Relaxed structures: R-3c GaBO3(10-11) on Fm-3m PbS(100)

4 cells of GaBO3(10-11) on 5 of PbS(100), with [10-1-2] along [01-3]; the film is strained by +2.8% and −4.0% in the plane and +0.3% along its normal. The learned potential PET-MAD placed the film on the substrate, for up to three pairs of terminations. DFT then relaxed up to 6 Å on each side of the interface, with the rest of the substrate held and the rest of the film rigid, and the same atoms of each slab alone.

The interface (36 B, 36 Ga, 108 O, 40 Pb and 40 S atoms), relaxed in r2SCAN+rVV10:
260
Lattice="4.2033 8.4066 0 -8.4066 4.2033 0 0 0 56" pbc="T T F"
Pb -2.097 2.104 7.612
Pb -6.3 6.307 7.612
Pb -2.097 6.307 7.612
Pb 2.106 6.307 7.612
Pb -2.097 10.511 7.612
S -8.4 4.211 7.658
S -4.197 4.211 7.658
S 0.006 4.211 7.658
S -4.197 8.414 7.658
S 0.006 8.414 7.658
S -2.096 2.099 10.389
Pb -4.201 4.201 10.433
Pb 0.003 4.201 10.433
S -6.3 6.302 10.389
S -2.096 6.302 10.389
S 2.107 6.302 10.389
Pb -4.201 8.404 10.433
Pb 0.003 8.404 10.433
S -2.096 10.505 10.389
Pb -4.201 12.607 10.433
S 0 0 13.542
Pb -2.102 2.102 13.542
S -4.203 4.203 13.542
S 0 4.203 13.542
Pb -6.305 6.305 13.542
Pb -2.102 6.305 13.542
Pb 2.102 6.305 13.542
S -4.203 8.407 13.542
S 0 8.407 13.542
Pb -2.102 10.508 13.542
Pb 0 0 16.514
S -2.102 2.102 16.514
Pb -4.203 4.203 16.514
Pb 0 4.203 16.514
S -6.305 6.305 16.514
S -2.102 6.305 16.514
S 2.102 6.305 16.514
Pb -4.203 8.407 16.514
Pb 0 8.407 16.514
S -2.102 10.508 16.514
S 0 0 19.487
Pb -2.102 2.102 19.487
S -4.203 4.203 19.487
S 0 4.203 19.487
Pb -6.305 6.305 19.487
Pb -2.102 6.305 19.487
Pb 2.102 6.305 19.487
S -4.203 8.407 19.487
S 0 8.407 19.487
Pb -2.102 10.508 19.487
Pb 0 0 22.459
S -2.102 2.102 22.459
Pb -4.203 4.203 22.459
Pb 0 4.203 22.459
S -6.305 6.305 22.459
S -2.102 6.305 22.459
S 2.102 6.305 22.459
Pb -4.203 8.407 22.459
Pb 0 8.407 22.459
S -2.102 10.508 22.459
Pb -2.088 2.115 25.292
S 0 8.459 25.342
Pb -2.115 10.476 25.312
S -0.022 0.02 25.418
S -0.014 4.2 25.365
S -4.192 8.444 25.366
S -4.185 4.217 25.491
Pb 2.119 6.164 25.501
Pb -6.276 6.376 25.498
Pb -2.157 6.378 25.493
Pb 0.021 8.245 28.235
Pb -4.13 12.257 28.254
Pb -0.269 4.392 28.446
Pb -4.097 4.451 28.4
S -6.3 6.064 28.377
S -2.088 6.518 28.395
S 1.989 6.023 28.455
S -1.724 10.543 28.53
S -1.67 1.694 29.12
Pb -5.653 7.961 30.262
O 0.5 3.953 30.709
Ga -1.826 11.093 30.661
O 0.233 8.68 30.788
O -3.646 11.551 30.858
Ga 2.023 9.169 30.987
O -4.685 3.929 31.12
B -0.362 3.848 31.744
O -1.662 4.219 31.658
O -6.027 6.019 31.667
O 2.605 7.557 31.823
B -0.492 8.848 31.911
O -1.675 9.603 31.864
B -4.467 11.299 31.89
B -5.195 4.907 32.073
O -2.167 1.797 32.612
O 2.095 5.151 32.686
O -2.14 7.246 32.662
Ga -2.988 3.724 32.815
O -6.239 4.107 32.884
O 0.116 3.287 32.996
O -4.106 5.261 32.997
Ga -7.275 5.904 33.014
Ga 1.21 6.772 33.009
Ga -3.032 8.866 33.03
O -4.014 10.634 33.033
O 0.114 8.449 33.103
O -0.354 0.678 33.723
O -0.402 5.925 33.693
B -1.645 6.596 33.725
O -4.624 8.015 33.696
B -1.613 1.29 33.765
O -4.537 2.725 33.798
B -5.843 8.711 33.768
B -5.746 3.372 33.915
O -2.102 3.947 34.578
O -6.292 6.117 34.628
O 2.132 7.168 34.628
O -2.09 9.231 34.632
Ga -0.143 4.252 34.725
Ga -4.296 6.3 34.673
Ga -0.097 9.48 34.778
Ga -4.296 11.584 34.776
O -2.32 1.348 34.944
O -2.349 6.582 34.943
O -6.539 3.378 35.042
O 1.843 4.512 34.959
O 0.093 2.517 35.716
B -2.865 3.995 35.726
O -4.107 4.606 35.721
O 0.104 7.765 35.734
O -4.115 9.861 35.722
B -7.062 6.137 35.764
B 1.348 7.171 35.761
B -2.868 9.263 35.76
O -0.412 5.166 36.494
O -4.616 7.267 36.494
O 3.791 8.318 36.494
O -0.412 10.42 36.494
Ga -1.393 1.664 36.687
Ga -5.596 3.766 36.687
Ga -1.393 6.919 36.687
Ga -5.596 9.02 36.687
O -2.37 3.419 36.879
O -6.574 5.52 36.879
O 1.833 6.571 36.879
O -2.37 8.673 36.879
O 1.318 3.965 37.643
B 0.077 4.59 37.649
O -2.885 6.067 37.643
B -4.127 6.691 37.649
O 1.318 9.219 37.643
B 0.077 9.844 37.649
O -2.885 11.321 37.643
B -4.127 11.945 37.649
O -0.458 1.987 38.405
O -4.661 4.089 38.405
O -0.458 7.241 38.405
O -4.661 9.343 38.405
Ga -2.673 4.358 38.601
Ga -6.877 6.46 38.601
Ga 1.53 7.511 38.601
Ga -2.673 9.612 38.601
O -0.687 4.62 38.797
O -4.89 6.722 38.797
O 3.517 7.773 38.797
O -0.687 9.874 38.797
B -1.22 2.025 39.552
O -2.461 2.647 39.551
B -5.423 4.127 39.552
O -6.664 4.749 39.551
O 1.743 5.8 39.551
B -1.22 7.279 39.552
O -2.461 7.901 39.551
B -5.423 9.381 39.552
O 1.231 3.199 40.32
O -2.972 5.3 40.32
O 1.231 8.453 40.32
O -2.972 10.554 40.32
Ga 0.251 4.951 40.512
Ga -3.953 7.053 40.512
Ga 0.251 10.206 40.512
Ga -3.953 12.307 40.512
O -0.727 1.452 40.705
O -4.93 3.553 40.705
O -0.727 6.706 40.705
O -4.93 8.807 40.705
O -1.241 4.099 41.469
B -2.483 4.724 41.474
O -5.445 6.201 41.469
B -6.687 6.826 41.474
O 2.962 7.252 41.469
B 1.72 7.877 41.474
O -1.241 9.354 41.469
B -2.483 9.978 41.474
O -3.018 2.122 42.231
O -7.221 4.223 42.231
O 1.186 5.274 42.231
O -3.018 7.376 42.231
Ga -1.03 2.391 42.427
Ga -5.233 4.493 42.427
Ga -1.03 7.645 42.427
Ga -5.233 9.747 42.427
O 0.957 2.653 42.623
O -3.246 4.755 42.623
O 0.957 7.907 42.623
O -3.246 10.009 42.623
O -0.786 0.706 43.419
B -3.765 2.166 43.367
O -4.99 2.807 43.419
B -7.968 4.267 43.367
B 0.436 5.318 43.387
O -0.79 5.955 43.405
B -3.767 7.42 43.387
O -4.994 8.056 43.405
O 2.931 6.539 44.051
O -1.272 8.64 44.051
O -1.326 3.368 44.172
O -5.529 5.469 44.172
Ga 1.918 8.246 44.342
Ga -2.285 10.347 44.342
Ga -2.309 5.083 44.412
Ga -6.512 7.185 44.412
O 0.965 4.75 44.523
O -3.239 6.852 44.523
O 0.923 9.958 44.495
O -3.281 12.059 44.495
B -0.816 8.071 45.193
B -5.019 10.173 45.193
O 0.417 7.462 45.326
O -3.786 9.563 45.326
O 0.378 2.237 45.42
B -0.915 2.796 45.39
O -3.826 4.338 45.42
B -5.119 4.898 45.39
Ga -3.527 2.535 46.133
Ga -7.731 4.637 46.133
O -1.318 5.447 46.138
O -5.521 7.549 46.138
Ga 0.577 5.623 46.228
Ga -3.627 7.725 46.228
O 2.907 8.665 46.179
O -1.296 10.767 46.179
O 2.568 6.115 46.262
O -1.636 8.217 46.262
O -1.734 2.811 46.452
O -5.937 4.913 46.452
B -1.754 6.187 47.262
B -5.958 8.288 47.262
B 2.121 8.616 47.339
B -2.082 10.717 47.339
O 0.9 9.319 47.389
O -3.303 11.42 47.389
O 1.156 4.398 47.493
O -3.048 6.5 47.493
Ga -0.711 8.475 47.902
Ga -4.915 10.577 47.902
O -0.661 6.645 48.04
O -4.865 8.747 48.04
O 2.46 7.819 48.39
O -1.743 9.921 48.39

The strained slab of R-3c GaBO3(10-11) alone (36 B, 36 Ga and 108 O atoms), relaxed in r2SCAN+rVV10:
180
Lattice="4.2033 8.4066 0 -8.4066 4.2033 0 0 0 30.72" pbc="T T F"
O 0.591 9.298 6.543
O -3.612 11.399 6.542
O -0.337 1.946 6.936
O -4.542 4.047 6.936
Ga 2.353 9.313 7.04
Ga -1.851 11.414 7.039
O -1.66 3.959 7.455
O -5.865 6.06 7.454
O 2.66 7.527 7.554
B -0.242 9.078 7.59
O -1.544 9.629 7.555
B -4.445 11.179 7.589
B -0.639 3.119 7.689
B -4.844 5.22 7.689
O 2.073 5.123 8.46
O -2.13 7.224 8.458
O -2.221 1.806 8.677
Ga -3.012 3.696 8.676
O -6.425 3.908 8.675
Ga -7.216 5.798 8.678
O 0.189 8.419 8.749
O -4.014 10.52 8.749
O 0.187 3.208 8.819
O -4.017 5.309 8.82
Ga 1.215 6.728 8.783
Ga -2.988 8.829 8.782
O -0.404 5.906 9.493
B -1.636 6.587 9.53
O -4.606 8.008 9.494
B -5.838 8.689 9.532
O -0.364 0.623 9.595
O -4.569 2.725 9.594
B -1.599 1.242 9.738
B -5.803 3.345 9.737
O -2.081 3.936 10.388
O -6.285 6.037 10.391
O 2.135 7.132 10.414
O -2.068 9.234 10.413
Ga -0.101 4.241 10.512
Ga -4.305 6.342 10.513
Ga -0.093 9.461 10.578
Ga -4.297 11.562 10.578
O 1.862 4.491 10.749
O -2.341 6.591 10.749
O -2.335 1.275 10.886
O -6.539 3.377 10.886
O 0.11 2.508 11.511
B -2.845 4.003 11.536
O -4.091 4.609 11.512
B -7.05 6.105 11.537
O 0.107 7.749 11.507
O -4.096 9.849 11.507
B 1.358 7.157 11.553
B -2.845 9.258 11.552
O -0.399 5.168 12.301
O -4.602 7.27 12.301
O 3.805 8.321 12.301
O -0.399 10.422 12.301
Ga -1.379 1.667 12.493
Ga -5.582 3.769 12.493
Ga -1.379 6.921 12.493
Ga -5.582 9.023 12.493
O -2.357 3.421 12.686
O -6.56 5.523 12.686
O 1.847 6.574 12.686
O -2.357 8.675 12.686
O 1.332 3.968 13.45
O -2.871 6.069 13.45
O 1.332 9.222 13.45
O -2.871 11.323 13.45
B 0.09 4.592 13.455
B -4.113 6.694 13.455
B 0.09 9.846 13.455
B -4.113 11.948 13.455
O -0.444 1.99 14.212
O -4.647 4.091 14.212
O -0.444 7.244 14.212
O -4.647 9.345 14.212
Ga -2.66 4.361 14.408
Ga -6.863 6.462 14.408
Ga 1.543 7.513 14.408
Ga -2.66 9.615 14.408
O -0.673 4.623 14.603
O -4.876 6.724 14.603
O 3.53 7.775 14.603
O -0.673 9.877 14.603
B -1.206 2.028 15.358
O -2.447 2.65 15.358
B -5.41 4.129 15.358
O -6.65 4.752 15.358
O 1.756 5.802 15.358
B -1.206 7.282 15.358
O -2.447 7.904 15.358
B -5.41 9.383 15.358
O 1.245 3.201 16.126
O -2.959 5.303 16.126
O 1.245 8.455 16.126
O -2.959 10.557 16.126
Ga 0.264 4.954 16.318
Ga -3.939 7.056 16.318
Ga 0.264 10.208 16.318
Ga -3.939 12.31 16.318
O -0.713 1.454 16.511
O -4.917 3.556 16.511
O -0.713 6.708 16.511
O -4.917 8.81 16.511
O -1.228 4.102 17.275
B -2.469 4.727 17.281
O -5.431 6.204 17.275
B -6.673 6.828 17.281
O 2.975 7.255 17.275
B 1.734 7.879 17.281
O -1.228 9.356 17.275
B -2.469 9.981 17.281
O -3.004 2.124 18.037
O -7.207 4.226 18.037
O 1.199 5.277 18.037
O -3.004 7.378 18.037
Ga -1.016 2.393 18.233
Ga -5.22 4.495 18.233
Ga -1.016 7.648 18.233
Ga -5.22 9.749 18.233
O 0.971 2.655 18.429
O -3.233 4.757 18.429
O 0.971 7.91 18.429
O -3.233 10.011 18.429
O -0.773 0.708 19.226
B -3.751 2.168 19.173
O -4.976 2.81 19.226
B -7.955 4.27 19.173
B 0.45 5.321 19.193
O -0.777 5.957 19.211
B -3.754 7.423 19.193
O -4.98 8.059 19.211
O 2.945 6.541 19.858
O -1.258 8.643 19.858
O -1.312 3.37 19.979
O -5.515 5.472 19.979
Ga 1.932 8.248 20.148
Ga -2.272 10.35 20.148
Ga -2.295 5.085 20.219
Ga -6.499 7.187 20.219
O 0.978 4.753 20.329
O -3.225 6.854 20.329
O 0.936 9.96 20.302
O -3.267 12.062 20.302
B -0.802 8.074 21
B -5.005 10.175 21
O 0.431 7.464 21.133
O -3.772 9.566 21.133
O 0.391 2.239 21.226
B -0.902 2.798 21.197
O -3.812 4.341 21.226
B -5.105 4.9 21.197
Ga -3.513 2.538 21.939
Ga -7.717 4.639 21.939
O -1.304 5.45 21.945
O -5.508 7.551 21.945
Ga 0.59 5.626 22.034
Ga -3.613 7.727 22.034
O 2.921 8.668 21.986
O -1.282 10.77 21.986
O 2.581 6.118 22.068
O -1.622 8.22 22.068
O -1.72 2.814 22.259
O -5.923 4.915 22.259
B -1.741 6.189 23.068
B -5.944 8.291 23.068
B 2.135 8.618 23.145
B -2.069 10.72 23.145
O 0.914 9.321 23.195
O -3.289 11.423 23.195
O 1.169 4.401 23.299
O -3.034 6.503 23.299
Ga -0.698 8.477 23.708
Ga -4.901 10.579 23.708
O -0.648 6.648 23.846
O -4.851 8.749 23.846
O 2.474 7.822 24.197
O -1.729 9.924 24.197
